Relaxed surfaces of NbRuB (Pmma)

Miller indices refer to the conventional cell with roughly a = 10.9 Å, b = 3.2 Å, c = 6.3 Å. A slab's termination, or an adsorbate's site, needn't be the most stable one. Unless it was free, the lattice is the bulk crystal's, which may come from another functional.

A (311) slab (30 B, 30 Nb and 30 Ru atoms), relaxed in r2SCAN:
90
Lattice="7.106 0 0 -2.9265 13.8113 0 0 0 25.0515" pbc="T T F"
B 1.775 4.786 7.499
Ru 3.194 6.377 7.63
B 4.656 0.08 7.723
B 0.332 9.297 7.773
Nb 6.458 1.637 7.868
Nb 5.196 8.579 7.897
Nb 1.455 11.53 7.948
Ru 1.904 2.632 8.109
Ru -0.256 4.339 8.112
Nb 0.643 6.983 8.217
B 4.11 1.671 8.256
Nb 4.18 4.185 8.345
B 5.52 6.326 8.33
Ru -1.172 11.086 8.3
Ru 3.776 12.818 8.324
Nb -0.543 13.792 8.348
B 3.761 10.626 8.374
Ru 2.397 8.983 8.73
B 0.487 3.087 9.643
Ru 1.909 4.841 9.742
B -1.086 7.55 9.809
B 0.284 12.173 9.874
Nb 3.744 6.806 10.032
Nb 1.987 13.803 10.038
Nb 0.113 9.71 10.103
Ru 0.478 0.91 10.218
Ru 5.462 2.633 10.174
Ru 4.546 9.396 10.369
Ru 2.426 11.127 10.388
Nb 2.801 2.379 10.521
Nb -0.822 5.282 10.457
Nb -2 12.072 10.6
B 4.047 4.526 10.722
B -0.277 13.75 10.713
Ru 1.009 7.232 10.937
B 2.432 8.951 10.895
B 6.206 1.385 11.886
Ru 0.503 3.107 11.852
B 4.61 5.81 12.08
B -1.125 10.41 12.083
Nb 0.584 12.073 12.196
Nb 2.34 5.069 12.338
Nb -1.286 7.948 12.269
Ru 3.276 13.035 12.422
Ru 4.083 0.939 12.46
Ru 3.164 7.667 12.592
Ru 1.043 9.382 12.629
Nb 4.906 3.537 12.713
Nb 1.426 0.657 12.782
Nb 3.736 10.344 12.856
B 2.636 2.796 12.972
B -1.661 12.008 12.969
Ru -0.362 5.499 13.2
B 1.04 7.221 13.166
Ru 6.237 1.374 14.115
B 1.888 13.466 14.157
B 3.199 4.08 14.329
B 4.597 8.667 14.339
Nb 4.445 6.227 14.531
Nb -0.786 10.345 14.451
Nb 0.962 3.324 14.595
Ru 1.893 11.29 14.664
Ru -0.227 13.021 14.682
Ru -0.338 7.696 14.833
Ru 1.784 5.973 14.877
Nb 4.207 12.707 14.949
Nb 3.502 1.8 15.02
Nb 2.332 8.614 15.013
B 1.226 1.056 15.242
B 4.036 10.244 15.177
Ru 5.337 3.765 15.309
B -0.347 5.519 15.408
Ru 1.922 13.434 16.321
B 1.726 2.28 16.721
Nb 3.066 4.421 16.707
Nb 4.862 8.626 16.703
Ru 0.544 9.6 16.727
B 0.559 11.791 16.678
Nb 6.603 1.623 16.835
B 3.137 6.935 16.795
Ru -1.614 11.332 16.751
Ru 0.396 4.267 16.939
Ru 5.342 5.973 16.942
Nb 2.865 10.887 17.103
Nb 2.05 0.027 17.155
Nb 0.788 6.969 17.183
B 2.59 8.526 17.328
B 3.988 13.12 17.279
Ru 4.052 2.229 17.421
B 5.471 3.82 17.552

A (001) slab (12 B, 12 Nb and 12 Ru atoms), relaxed in r2SCAN:
36
Lattice="3.1464 0 0 0 10.9143 0 0 0 28.1485" pbc="T T F"
B 1.573 2.729 7.666
Ru 0 1.355 8.282
Ru 0 4.102 8.282
Nb 1.573 6.021 9.458
Nb 1.573 10.35 9.458
Ru 0 8.186 9.678
Nb 1.573 2.729 10.018
B 0 0.869 10.548
B 0 4.588 10.548
B 0 6.342 11.213
B 0 10.029 11.213
Nb 1.573 8.186 11.778
Ru 0 2.729 12.197
Nb 1.573 0.476 12.303
Nb 1.573 4.981 12.303
Ru 0 6.821 13.603
Ru 0 9.55 13.603
B 1.573 2.729 13.775
B 1.573 8.186 14.374
Ru 0 1.364 14.545
Ru 0 4.093 14.545
Nb 1.573 5.933 15.846
Nb 1.573 10.438 15.846
Ru 0 8.186 15.951
Nb 1.573 2.729 16.37
B 0 0.885 16.936
B 0 4.572 16.936
B 0 6.326 17.6
B 0 10.045 17.6
Nb 1.573 8.186 18.131
Ru 0 2.729 18.471
Nb 1.573 0.564 18.691
Nb 1.573 4.893 18.691
Ru 0 6.812 19.867
Ru 0 9.559 19.867
B 1.573 8.186 20.483

A (201) slab (18 B, 18 Nb and 18 Ru atoms), relaxed in r2SCAN:
54
Lattice="3.1464 0 0 0 16.7781 0 0 0 26.0241" pbc="T T F"
Ru 0 1.092 7.53
Nb 1.573 15.541 7.496
Nb 1.573 12.595 7.622
Ru 0 7.555 7.759
B 0 5.157 8.144
Ru 0 10.409 8.181
Nb 1.573 3.477 8.259
B 1.573 8.826 8.437
B 0 14.082 8.519
B 1.573 0.883 8.926
Nb 1.573 6.275 9.386
B 0 12.467 9.359
Ru 0 16.17 9.601
B 0 4.474 9.787
Ru 0 2.093 10.047
Ru 0 8.57 10.207
Nb 1.573 14.028 10.243
Nb 1.573 10.748 10.293
Nb 1.573 3.73 11.512
Nb 1.573 0.522 11.705
Ru 0 6.019 11.663
Ru 0 12.418 11.803
B 0 10.059 12.122
Ru 0 15.118 12.31
Nb 1.573 8.299 12.397
B 0 2.093 12.536
B 1.573 13.61 12.852
B 1.573 5.746 13.172
B 0 0.485 13.488
Nb 1.573 11.057 13.627
Ru 0 4.238 13.714
B 0 9.297 13.902
Ru 0 6.938 14.221
Nb 1.573 2.056 14.319
Ru 0 13.338 14.361
Nb 1.573 15.627 14.512
Nb 1.573 8.609 15.731
Nb 1.573 5.328 15.781
Ru 0 10.786 15.817
Ru 0 0.486 15.977
B 0 14.882 16.237
Ru 0 3.187 16.423
Nb 1.573 13.081 16.638
B 0 6.889 16.665
B 1.573 1.695 17.098
B 0 5.274 17.505
B 1.573 10.531 17.587
Ru 0 8.948 17.843
Nb 1.573 15.879 17.765
B 0 14.199 17.881
Ru 0 11.801 18.266
Nb 1.573 6.761 18.403
Ru 0 1.486 18.494
Nb 1.573 3.816 18.528

A (100) slab (6 B, 6 Nb and 6 Ru atoms), relaxed in r2SCAN with the first 8 atoms held:
18
Lattice="3.1464 0 0 0 6.3714 0 0 0 25.2276" pbc="T T F"
Nb 1.573 0.915 11.021
B 1.573 3.499 11.021
Ru 0 5.075 11.021
Ru 0 2.723 12.38
B 0 0.314 12.847
Nb 1.573 4.951 13.27
Nb 1.573 1.421 14.229
B 0 6.058 14.652
B 0 6.156 7.662
Nb 1.573 1.333 7.883
Nb 1.573 4.92 8.701
B 0 0.335 9.307
Ru 0 2.719 9.645
Ru 0 3.679 15.067
Ru 0 1.257 16.418
Nb 1.573 5.406 16.382
B 1.573 2.822 16.616
Ru 0 3.741 17.718

A (101) slab (12 B, 12 Nb and 12 Ru atoms), relaxed in r2SCAN:
36
Lattice="3.1464 0 0 0 12.6379 0 0 0 25.2726" pbc="T T F"
Ru 0 0.137 7.604
B 0 2.572 8.074
Nb 1.573 4.191 8.112
B 1.573 7.131 8.35
Ru 0 8.647 8.334
Nb 1.573 10.876 8.442
Nb 1.573 1.314 9.257
Ru 0 6.078 9.337
B 0 12.091 9.756
B 0 10.139 10.088
Ru 0 3.42 10.179
Nb 1.573 8.251 10.509
Nb 1.573 11.405 11.373
Ru 0 1.034 11.547
B 1.573 2.605 11.518
Nb 1.573 5.315 11.569
B 0 7.064 11.986
Ru 0 9.407 12.379
Ru 0 3.441 12.893
B 0 5.785 13.287
Nb 1.573 7.534 13.703
Ru 0 11.815 13.726
B 1.573 10.244 13.755
Nb 1.573 1.444 13.899
Nb 1.573 4.598 14.764
Ru 0 9.429 15.094
B 0 2.709 15.185
B 0 0.758 15.517
Ru 0 6.77 15.935
Nb 1.573 11.534 16.015
Nb 1.573 1.972 16.831
Ru 0 4.202 16.939
B 1.573 5.718 16.923
Nb 1.573 8.658 17.161
B 0 10.277 17.198
Ru 0 0.074 17.669

A (301) slab (24 B, 24 Nb and 24 Ru atoms), relaxed in r2SCAN:
72
Lattice="3.1464 0 0 0 22.0109 0 0 0 26.8408" pbc="T T F"
Nb 1.573 18.122 7.547
Nb 1.573 0.49 7.631
Nb 1.573 7.437 7.642
Ru 0 20.411 7.841
B 0 8.979 8.198
B 0 16.55 8.232
B 1.573 12.761 8.267
Ru 0 2.499 8.54
Ru 0 5.383 8.552
Ru 0 11.397 8.735
Ru 0 14.183 8.748
B 1.573 3.922 9.13
B 0 0.293 9.378
B 0 7.623 9.378
Ru 0 18.306 9.701
Nb 1.573 9.38 9.79
Nb 1.573 16.045 9.916
Nb 1.573 20.646 9.997
Nb 1.573 1.637 10.539
Nb 1.573 6.157 10.543
Nb 1.573 12.886 10.631
Ru 0 3.962 10.928
B 0 14.596 11.169
B 0 21.962 11.234
B 1.573 18.282 11.259
Ru 0 8.099 11.692
Ru 0 10.85 11.651
Ru 0 16.927 12.032
Ru 0 19.665 12.047
B 0 13.176 12.398
B 0 5.835 12.466
B 1.573 9.478 12.455
Ru 0 1.794 12.822
Nb 1.573 14.88 12.925
Nb 1.573 4.176 13.124
Nb 1.573 21.584 13.132
Nb 1.573 7.132 13.717
Nb 1.573 11.735 13.709
Nb 1.573 18.439 13.916
Ru 0 9.514 14.019
B 1.573 1.83 14.385
B 0 5.473 14.374
B 0 20.143 14.442
Ru 0 13.654 14.794
Ru 0 16.392 14.809
Ru 0 3.209 15.149
Ru 0 0.458 15.19
B 0 11.357 15.607
B 1.573 15.037 15.582
B 0 18.723 15.671
Ru 0 7.346 15.913
Nb 1.573 20.433 16.21
Nb 1.573 5.151 16.298
Nb 1.573 9.671 16.301
Nb 1.573 12.673 16.844
Nb 1.573 17.274 16.925
Nb 1.573 1.928 17.051
Ru 0 15.013 17.14
B 0 3.685 17.463
B 0 11.015 17.463
B 1.573 7.386 17.711
Ru 0 19.136 18.093
Ru 0 21.922 18.105
Ru 0 5.925 18.289
Ru 0 8.809 18.301
B 0 2.329 18.643
B 0 16.769 18.609
B 1.573 20.558 18.573
Ru 0 12.908 19
Nb 1.573 3.871 19.198
Nb 1.573 10.818 19.209
Nb 1.573 15.197 19.294

A (211) slab (30 B, 30 Nb and 30 Ru atoms), relaxed in r2SCAN with the first 32 atoms held:
90
Lattice="7.106 0 0 2.7864 12.2865 0 0 0 27.2416" pbc="T T F"
B 3.833 12.056 11.563
Nb 7.683 8.333 11.779
Ru 6.875 5.712 11.95
Ru 2.442 10.358 11.887
Nb 6.29 3.041 12.219
B 5.432 7.662 12.155
Ru 1.878 4.026 12.251
Nb 4.196 5.514 12.333
B 4.601 1.391 12.402
B 4.038 3.122 12.984
Ru 6.761 0.487 13.136
Nb 7.229 11.285 13.053
Nb 2.349 1.472 13.167
B 5.994 9.137 13.231
Ru 4.551 11.087 13.436
Ru 1.878 6.442 13.5
Nb 3.742 8.467 13.607
B 7.592 4.744 13.823
B 2.44 10.76 14.069
Nb 6.29 7.037 14.285
Ru 8.154 9.062 14.393
Ru 5.482 4.417 14.456
Nb 4.897 1.746 14.725
B 4.038 6.367 14.661
Ru 7.591 2.731 14.757
Nb 2.803 4.219 14.839
B 3.208 0.096 14.908
B 2.645 1.826 15.49
Nb 5.836 9.99 15.559
Ru 8.154 11.478 15.642
Nb 0.956 0.176 15.673
B 4.601 7.842 15.737
B 7.451 4.05 7.603
Nb 7.167 1.763 8.119
Nb 5.257 4.125 8.175
B 6.968 5.631 8.152
Ru 2.375 3.009 8.298
B 8.843 11.812 8.368
Ru 4.614 1.409 8.572
Nb 6.607 11.145 8.647
B 2.419 0.958 8.779
Ru 4.592 8.936 8.777
B 3.169 7.355 8.876
Nb 9.165 9.631 9.24
Ru 3.798 11.699 9.381
Ru 8.256 7.006 9.519
B 6.921 9.001 9.518
Nb 5.581 6.795 9.673
Nb 7.86 4.33 9.794
Ru 3.351 5.33 9.791
B 6.026 2.745 9.896
B 5.486 4.434 10.452
Nb 5.845 0.341 10.595
Ru 1.038 1.788 10.64
Nb 3.722 2.77 10.641
B 7.434 10.449 10.709
Ru 3.165 0.089 10.918
Ru 3.299 7.752 11.084
Nb 5.147 9.771 11.059
B 1.869 6.073 11.3
Ru 3.187 9.804 15.943
Ru 7.617 5.164 16.012
Nb 2.345 7.168 16.146
B 6.196 3.472 16.385
B 8.168 9.476 16.587
Nb 4.884 5.732 16.831
Ru 6.734 7.753 16.8
Ru 4.072 3.124 16.968
Nb 3.494 0.446 17.243
Ru 6.21 1.405 17.243
B 2.603 5.049 17.183
Nb 1.402 2.878 17.29
B 4.558 11.04 17.45
B 1.202 0.484 18.017
Nb 4.456 8.619 18.069
Ru 6.69 10.163 18.151
Nb 9.369 11.12 18.235
Ru 8.871 8.478 18.318
B 3.107 6.521 18.418
Ru 6.217 3.793 18.537
Nb 7.973 5.869 18.651
B 6.834 8.14 19.013
Ru 5.41 6.544 19.12
B 4.767 2.326 19.179
Ru 2.594 1.806 19.336
Nb 3.411 4.387 19.263
Ru 4.838 0.257 19.494
B 1.181 3.702 19.512
Nb 7.092 1.551 19.723
Nb 4.933 11.464 19.651
